Relaxed structures: In0.375Ga0.625Sb/In0.0625Ga0.9375Sb on Al0.75Ga0.25Sb(001)

Each layer is strained to the substrate's lattice, and an alloy is one quasirandom cell.

Bulk In0.375Ga0.625Sb, strained in its (001) plane (In0.375Ga0.625Sb), relaxed in r2SCAN+rVV10:
{"group": "Pm", "cell": {"a": 8.699, "b": 8.699, "c": 12.761, "beta": 90.0}, "sites": [["Ga", "1a", 0.5032, 0, 0.0585], ["Ga", "1a", 0.5058, 0, 0.5669], ["Ga", "1a", 0.9964, 0, 0.0589], ["Ga", "1b", 0.504, 0.5, 0.0581], ["Ga", "2c", 0.2542, 0.2463, 0.8167], ["Ga", "2c", 0.7454, 0.2459, 0.3076], ["Ga", "2c", 0.7464, 0.2463, 0.8166], ["In", "1a", 0.9945, 0, 0.5665], ["In", "1b", 0.5053, 0.5, 0.5659], ["In", "1b", 0.9933, 0.5, 0.5662], ["In", "1b", 0.9975, 0.5, 0.059], ["In", "2c", 0.2539, 0.2452, 0.3088], ["Sb", "1a", 0.2501, 0, 0.9412], ["Sb", "1a", 0.2618, 0, 0.4474], ["Sb", "1a", 0.7383, 0, 0.4324], ["Sb", "1a", 0.7497, 0, 0.9378], ["Sb", "1b", 0.2491, 0.5, 0.4379], ["Sb", "1b", 0.2618, 0.5, 0.9333], ["Sb", "1b", 0.7393, 0.5, 0.9299], ["Sb", "1b", 0.7492, 0.5, 0.4231], ["Sb", "2c", 0.5022, 0.239, 0.6938], ["Sb", "2c", 0.5093, 0.2499, 0.177], ["Sb", "2c", 0.9902, 0.2381, 0.1856], ["Sb", "2c", 0.9986, 0.25, 0.7025]]}

Bulk In0.0625Ga0.9375Sb, strained in its (001) plane (In0.0625Ga0.9375Sb), relaxed in r2SCAN+rVV10:
{"group": "P-4m2", "cell": {"a": 8.699, "c": 12.246}, "sites": [["Ga", "1a", 0, 0, 0], ["Ga", "1c", 0.5, 0.5, 0.5], ["Ga", "1d", 0, 0, 0.5], ["Ga", "2g", 0, 0.5, 0.0004], ["Ga", "2g", 0, 0.5, 0.5002], ["Ga", "8l", 0.2478, 0.2482, 0.7481], ["In", "1b", 0.5, 0.5, 0], ["Sb", "4j", 0, 0.2484, 0.377], ["Sb", "4j", 0, 0.25, 0.8752], ["Sb", "4k", 0.2402, 0.5, 0.1315], ["Sb", "4k", 0.25, 0.5, 0.625]]}

A superlattice of the two layers (37 Ga, 11 In and 48 Sb atoms), relaxed in r2SCAN:
96
Lattice="8.6988 0 0 0 8.6988 0 0 0 37.5106" pbc="T T T"
Ga 0 4.399 0.748
Ga 4.349 4.385 0.807
In 0 8.672 0.817
Ga 4.349 8.655 0.763
Sb 2.163 4.436 2.289
Sb 6.536 4.436 2.289
Sb 2.291 8.608 2.4
Sb 6.407 8.608 2.4
In 2.217 2.21 3.965
In 6.482 2.21 3.965
Ga 2.21 6.484 3.955
Ga 6.489 6.484 3.955
Sb 0 6.518 5.427
Sb 4.349 6.419 5.544
Sb 0 2.162 5.61
Sb 4.349 2.28 5.731
In 0 4.392 7.242
In 0 8.638 7.248
In 4.349 8.651 7.247
Ga 4.349 4.399 7.257
Sb 2.271 4.368 8.874
Sb 6.428 4.368 8.874
Sb 2.174 8.688 8.98
Sb 6.525 8.688 8.98
Ga 2.207 2.209 10.437
Ga 6.492 2.209 10.437
Ga 2.206 6.495 10.436
Ga 6.492 6.495 10.436
Sb 0 2.283 11.924
Sb 0 6.426 11.884
Sb 4.349 2.164 12.023
Sb 4.349 6.53 11.981
Ga 0 4.383 13.531
Ga 4.349 4.375 13.497
In 0 8.679 13.515
Ga 4.349 8.666 13.548
Sb 2.198 4.427 15.028
Sb 6.501 4.427 15.028
Sb 2.258 8.612 15.148
Sb 6.441 8.612 15.148
In 2.221 2.211 16.716
In 6.478 2.211 16.716
Ga 2.215 6.477 16.695
Ga 6.484 6.477 16.695
Sb 0 6.43 18.167
Sb 4.349 6.496 18.298
Sb 0 2.273 18.361
Sb 4.349 2.184 18.495
Ga 0 4.405 19.876
Ga 4.349 4.394 19.927
In 0 8.647 19.861
Ga 4.349 8.643 19.897
Sb 2.164 4.381 21.429
Sb 6.535 4.381 21.429
Sb 2.252 8.67 21.492
Sb 6.447 8.67 21.492
Ga 2.185 2.19 22.947
Ga 6.514 2.19 22.947
Ga 2.185 6.51 23.003
Ga 6.514 6.51 23.003
Sb 0 2.173 24.467
Sb 4.349 2.186 24.482
Sb 0 6.527 24.504
Sb 4.349 6.513 24.52
Ga 0 0.008 26.013
Ga 4.349 0.007 26.014
Ga 0 4.342 26.007
Ga 4.349 4.341 26.007
Sb 2.174 0.004 27.539
Sb 6.525 0.004 27.539
Sb 2.188 4.345 27.518
Sb 6.511 4.345 27.518
Ga 2.191 2.187 29.048
Ga 6.508 2.187 29.048
Ga 2.191 6.511 29.048
Ga 6.508 6.511 29.048
Sb 0 2.257 30.524
Sb 0 6.444 30.534
Sb 4.349 2.166 30.591
Sb 4.349 6.532 30.601
Ga 4.349 0.007 32.142
Ga 0 4.343 32.13
Ga 4.349 4.342 32.102
In 0 0.008 32.151
Sb 2.194 4.337 33.64
Sb 6.505 4.337 33.64
Sb 2.266 0.015 33.759
Sb 6.433 0.015 33.759
Ga 2.21 2.213 35.244
Ga 6.489 2.213 35.244
Ga 2.209 6.49 35.185
Ga 6.49 6.491 35.185
Sb 0 6.463 36.634
Sb 0 2.256 36.716
Sb 4.349 6.494 36.738
Sb 4.349 2.196 36.822
